Relaxed surfaces of MnFe3As8 (P2/m)

Miller indices refer to the conventional cell with roughly a = 5.3 Å, b = 3.0 Å, c = 12.0 Å, beta = 90.1°. A slab's termination, or an adsorbate's site, needn't be the most stable one. Unless it was free, the lattice is the bulk crystal's, which may come from another functional.

A (110) slab with H added as an adsorbate (64 As, 24 Fe, 1 H and 8 Mn atoms, net moment 1.2 μB), relaxed in RPBE with the first 48 atoms held:
97
Lattice="12.1677 0 0 -0.0074 12.2239 0 0 0 22.9334" pbc="T T F"
As 2.265 3.783 5.774
As 2.261 9.895 5.774
As 8.173 3.791 5.914
As 8.17 9.903 5.914
As 0.902 0.824 5.973
As 6.888 0.751 5.987
As 0.898 6.936 5.973
As 6.884 6.863 5.987
Mn 0.003 4.678 6.305
Mn -0.001 10.79 6.305
Fe 8.975 1.643 6.492
Fe 2.978 1.686 6.502
Fe 6.105 4.692 6.512
Fe 2.975 7.798 6.502
Fe 8.971 7.755 6.492
Fe 6.101 10.804 6.512
As 11.259 2.436 6.572
As 3.833 5.606 6.63
As 9.82 5.589 6.64
As 11.255 8.548 6.572
As 3.83 11.718 6.63
As 9.816 11.701 6.64
As 5.208 2.534 6.699
As 5.205 8.646 6.699
As 8.212 2.443 8.515
As 2.297 2.479 8.509
As 6.936 5.51 8.522
As 0.903 5.592 8.468
As 2.293 8.591 8.509
As 8.208 8.555 8.515
As 6.933 11.622 8.522
As 0.9 11.704 8.468
Fe 3.084 0.235 8.933
Fe 9.118 0.212 8.943
Mn 12.137 3.296 8.863
Fe 3.08 6.347 8.933
Fe 9.114 6.324 8.943
Mn 12.134 9.407 8.863
Fe 6.063 3.292 8.963
Fe 6.06 9.404 8.963
As 11.292 1.045 9.353
As 5.254 1.113 9.356
As 3.923 4.193 9.375
As 9.852 4.163 9.385
As 5.251 7.224 9.356
As 11.288 7.157 9.353
As 3.919 10.305 9.375
As 9.848 10.275 9.385
As 2.309 1.024 11.045
As 2.3 7.135 11.049
As 8.233 0.992 11.055
As 0.867 4.141 11.077
As 6.902 4.075 11.078
As 8.237 7.112 11.069
As 6.899 10.187 11.078
As 0.859 10.253 11.084
Fe 6.095 1.893 11.471
Fe 3.039 4.976 11.49
Fe 9.074 4.954 11.508
Fe 6.091 8.009 11.473
Fe 3.037 11.086 11.488
Fe 9.072 11.067 11.493
Mn 0.026 1.893 11.563
Mn 0.014 8.006 11.564
As 3.948 2.744 11.918
As 9.863 2.704 11.916
As 11.255 5.702 11.949
As 5.216 5.791 11.912
As 9.859 8.843 11.906
As 3.942 8.856 11.919
As 5.213 11.899 11.906
As 11.248 11.828 11.964
As 6.95 2.646 13.735
As 8.291 5.648 13.79
As 2.344 5.696 13.8
As 6.925 8.755 13.752
As 2.326 11.814 13.787
As 8.313 11.809 13.815
Fe 6.045 0.492 13.912
As 0.905 2.731 13.861
Fe 3.184 3.53 13.942
Fe 9.186 3.483 13.924
Fe 6.041 6.591 13.927
As 0.885 8.857 13.87
Fe 3.174 9.649 13.94
Fe 9.163 9.626 13.957
Mn 12.151 0.49 14.117
Mn 0.016 6.596 14.12
As 11.263 4.348 14.446
As 5.253 10.547 14.447
As 3.979 1.387 14.524
As 5.269 4.421 14.456
As 3.977 7.502 14.525
As 11.249 10.462 14.512
As 9.896 1.397 14.66
As 9.874 7.431 14.708
H 9.516 7.269 16.198

A (110) slab with H added as an adsorbate (64 As, 24 Fe, 1 H and 8 Mn atoms, net moment 1.3 μB), relaxed in RPBE with the first 48 atoms held:
97
Lattice="12.1677 0 0 -0.0074 12.2239 0 0 0 22.9334" pbc="T T F"
As 2.265 3.783 5.774
As 2.261 9.895 5.774
As 8.173 3.791 5.914
As 8.17 9.903 5.914
As 0.902 0.824 5.973
As 6.888 0.751 5.987
As 0.898 6.936 5.973
As 6.884 6.863 5.987
Mn 0.003 4.678 6.305
Mn -0.001 10.79 6.305
Fe 8.975 1.643 6.492
Fe 2.978 1.686 6.502
Fe 6.105 4.692 6.512
Fe 2.975 7.798 6.502
Fe 8.971 7.755 6.492
Fe 6.101 10.804 6.512
As 11.259 2.436 6.572
As 3.833 5.606 6.63
As 9.82 5.589 6.64
As 11.255 8.548 6.572
As 3.83 11.718 6.63
As 9.816 11.701 6.64
As 5.208 2.534 6.699
As 5.205 8.646 6.699
As 8.212 2.443 8.515
As 2.297 2.479 8.509
As 6.936 5.51 8.522
As 0.903 5.592 8.468
As 2.293 8.591 8.509
As 8.208 8.555 8.515
As 6.933 11.622 8.522
As 0.9 11.704 8.468
Fe 3.084 0.235 8.933
Fe 9.118 0.212 8.943
Mn 12.137 3.296 8.863
Fe 3.08 6.347 8.933
Fe 9.114 6.324 8.943
Mn 12.134 9.407 8.863
Fe 6.063 3.292 8.963
Fe 6.06 9.404 8.963
As 11.292 1.045 9.353
As 5.254 1.113 9.356
As 3.923 4.193 9.375
As 9.852 4.163 9.385
As 5.251 7.224 9.356
As 11.288 7.157 9.353
As 3.919 10.305 9.375
As 9.848 10.275 9.385
As 2.3 7.14 11.04
As 2.307 1.025 11.051
As 8.233 0.994 11.061
As 0.873 4.146 11.078
As 6.901 4.082 11.074
As 8.237 7.105 11.058
As 6.9 10.182 11.081
As 0.861 10.251 11.084
Fe 6.092 1.894 11.48
Fe 9.074 4.945 11.491
Fe 3.051 4.982 11.488
Fe 6.092 7.997 11.481
Fe 3.038 11.085 11.501
Fe 9.068 11.063 11.497
Mn 0.022 1.896 11.571
Mn 0.012 7.998 11.56
As 3.942 2.749 11.92
As 9.858 2.708 11.925
As 5.234 5.798 11.909
As 9.861 8.824 11.918
As 3.938 8.862 11.905
As 5.218 11.901 11.915
As 11.25 5.704 11.964
As 11.247 11.819 11.961
As 6.951 2.656 13.732
As 0.897 2.769 13.85
As 2.323 5.722 13.788
As 8.283 5.714 13.769
As 6.945 8.759 13.751
As 2.326 11.82 13.809
As 8.311 11.814 13.802
Fe 6.048 0.5 13.933
Fe 9.168 3.524 13.926
Fe 3.183 3.561 13.946
As 0.917 8.878 13.852
Fe 9.179 9.622 13.927
Fe 3.183 9.66 13.924
Fe 6.065 6.64 14.013
Mn 12.151 0.526 14.123
Mn 12.147 6.644 14.12
As 11.25 4.387 14.447
As 5.251 4.482 14.374
As 3.974 7.536 14.442
As 5.25 10.548 14.443
As 11.256 10.486 14.448
As 3.985 1.412 14.502
As 9.875 7.518 14.635
As 9.883 1.421 14.653
H 6.547 6.955 15.428

A (110) slab with Cl added as an adsorbate (64 As, 1 Cl, 24 Fe and 8 Mn atoms, net moment 0.7 μB), relaxed in RPBE with the first 48 atoms held:
97
Lattice="12.1677 0 0 -0.0074 12.2239 0 0 0 22.9334" pbc="T T F"
As 2.265 3.783 5.774
As 2.261 9.895 5.774
As 8.173 3.791 5.914
As 8.17 9.903 5.914
As 0.902 0.824 5.973
As 6.888 0.751 5.987
As 0.898 6.936 5.973
As 6.884 6.863 5.987
Mn 0.003 4.678 6.305
Mn -0.001 10.79 6.305
Fe 8.975 1.643 6.492
Fe 2.978 1.686 6.502
Fe 6.105 4.692 6.512
Fe 2.975 7.798 6.502
Fe 8.971 7.755 6.492
Fe 6.101 10.804 6.512
As 11.259 2.436 6.572
As 3.833 5.606 6.63
As 9.82 5.589 6.64
As 11.255 8.548 6.572
As 3.83 11.718 6.63
As 9.816 11.701 6.64
As 5.208 2.534 6.699
As 5.205 8.646 6.699
As 8.212 2.443 8.515
As 2.297 2.479 8.509
As 6.936 5.51 8.522
As 0.903 5.592 8.468
As 2.293 8.591 8.509
As 8.208 8.555 8.515
As 6.933 11.622 8.522
As 0.9 11.704 8.468
Fe 3.084 0.235 8.933
Fe 9.118 0.212 8.943
Mn 12.137 3.296 8.863
Fe 3.08 6.347 8.933
Fe 9.114 6.324 8.943
Mn 12.134 9.407 8.863
Fe 6.063 3.292 8.963
Fe 6.06 9.404 8.963
As 11.292 1.045 9.353
As 5.254 1.113 9.356
As 3.923 4.193 9.375
As 9.852 4.163 9.385
As 5.251 7.224 9.356
As 11.288 7.157 9.353
As 3.919 10.305 9.375
As 9.848 10.275 9.385
As 2.307 1.016 11.046
As 8.234 0.992 11.049
As 2.301 7.13 11.047
As 0.864 4.132 11.084
As 6.901 4.068 11.078
As 8.226 7.096 11.058
As 6.904 10.185 11.078
As 0.865 10.25 11.091
Fe 6.093 1.888 11.469
Fe 9.073 4.945 11.498
Fe 3.038 4.968 11.486
Fe 6.091 8.003 11.473
Fe 3.038 11.074 11.483
Fe 9.078 11.068 11.523
Mn 0.017 1.867 11.57
Mn 0.016 8.001 11.571
As 3.946 2.739 11.918
As 9.861 2.7 11.913
As 5.214 5.782 11.91
As 3.943 8.849 11.918
As 9.851 8.806 11.919
As 5.217 11.893 11.914
As 11.247 5.704 11.965
As 11.269 11.826 12.061
As 6.934 2.637 13.741
As 6.921 8.751 13.744
As 2.338 11.814 13.744
As 0.883 2.764 13.777
As 2.325 5.709 13.794
As 8.308 5.675 13.805
As 8.274 11.796 13.772
Fe 6.026 0.478 13.931
Fe 3.169 3.542 13.939
Fe 9.167 3.485 13.914
Fe 6.037 6.593 13.923
As 0.9 8.837 13.858
Fe 3.169 9.648 13.934
Fe 9.154 9.6 13.931
Mn 12.134 6.607 14.131
Mn 0.033 0.509 14.383
As 5.255 4.428 14.449
As 11.228 10.436 14.408
As 3.973 1.391 14.505
As 11.233 4.345 14.458
As 3.971 7.501 14.519
As 5.247 10.538 14.466
As 9.838 1.391 14.613
As 9.868 7.497 14.659
Cl 0.659 0.689 16.514

A (110) slab (64 As, 24 Fe and 8 Mn atoms), relaxed in RPBE with the first 48 atoms held:
96
Lattice="12.1677 0 0 -0.0074 12.2239 0 0 0 22.9334" pbc="T T F"
As 2.265 3.783 5.774
As 2.261 9.895 5.774
As 8.173 3.791 5.914
As 8.17 9.903 5.914
As 0.902 0.824 5.973
As 6.888 0.751 5.987
As 0.898 6.936 5.973
As 6.884 6.863 5.987
Mn 0.003 4.678 6.305
Mn -0.001 10.79 6.305
Fe 8.975 1.643 6.492
Fe 2.978 1.686 6.502
Fe 6.105 4.692 6.512
Fe 2.975 7.798 6.502
Fe 8.971 7.755 6.492
Fe 6.101 10.804 6.512
As 11.259 2.436 6.572
As 3.833 5.606 6.63
As 9.82 5.589 6.64
As 11.255 8.548 6.572
As 3.83 11.718 6.63
As 9.816 11.701 6.64
As 5.208 2.534 6.699
As 5.205 8.646 6.699
As 8.212 2.443 8.515
As 2.297 2.479 8.509
As 6.936 5.51 8.522
As 0.903 5.592 8.468
As 2.293 8.591 8.509
As 8.208 8.555 8.515
As 6.933 11.622 8.522
As 0.9 11.704 8.468
Fe 3.084 0.235 8.933
Fe 9.118 0.212 8.943
Mn 12.137 3.296 8.863
Fe 3.08 6.347 8.933
Fe 9.114 6.324 8.943
Mn 12.134 9.407 8.863
Fe 6.063 3.292 8.963
Fe 6.06 9.404 8.963
As 11.292 1.045 9.353
As 5.254 1.113 9.356
As 3.923 4.193 9.375
As 9.852 4.163 9.385
As 5.251 7.224 9.356
As 11.288 7.157 9.353
As 3.919 10.305 9.375
As 9.848 10.275 9.385
As 2.308 1.03 11.047
As 2.303 7.14 11.048
As 8.235 0.996 11.056
As 0.868 4.145 11.077
As 6.905 4.079 11.077
As 8.231 7.108 11.057
As 6.901 10.189 11.077
As 0.866 10.257 11.076
Fe 6.095 1.899 11.471
Fe 3.042 4.979 11.488
Fe 9.076 4.957 11.501
Fe 6.092 8.01 11.47
Fe 3.039 11.092 11.488
Fe 9.07 11.068 11.5
Mn 0.022 1.894 11.574
Mn 0.017 8.008 11.565
As 3.947 2.75 11.918
As 9.86 2.713 11.923
As 5.218 5.793 11.911
As 9.856 8.824 11.923
As 3.943 8.86 11.918
As 5.217 11.905 11.911
As 11.253 5.71 11.965
As 11.248 11.817 11.97
As 6.953 2.66 13.734
As 6.95 8.769 13.733
As 2.336 5.718 13.793
As 8.323 5.699 13.805
As 2.333 11.827 13.789
As 8.318 11.813 13.799
Fe 6.055 0.501 13.924
As 0.901 2.765 13.857
Fe 9.18 3.507 13.928
Fe 3.185 3.553 13.94
Fe 6.051 6.613 13.92
As 0.9 8.873 13.851
Fe 9.176 9.62 13.928
Fe 3.183 9.663 13.938
Mn 12.16 0.523 14.125
Mn 12.151 6.633 14.126
As 5.272 4.444 14.447
As 5.267 10.554 14.441
As 3.988 1.405 14.513
As 11.255 4.375 14.458
As 3.982 7.517 14.524
As 11.256 10.486 14.451
As 9.893 1.41 14.654
As 9.888 7.526 14.661
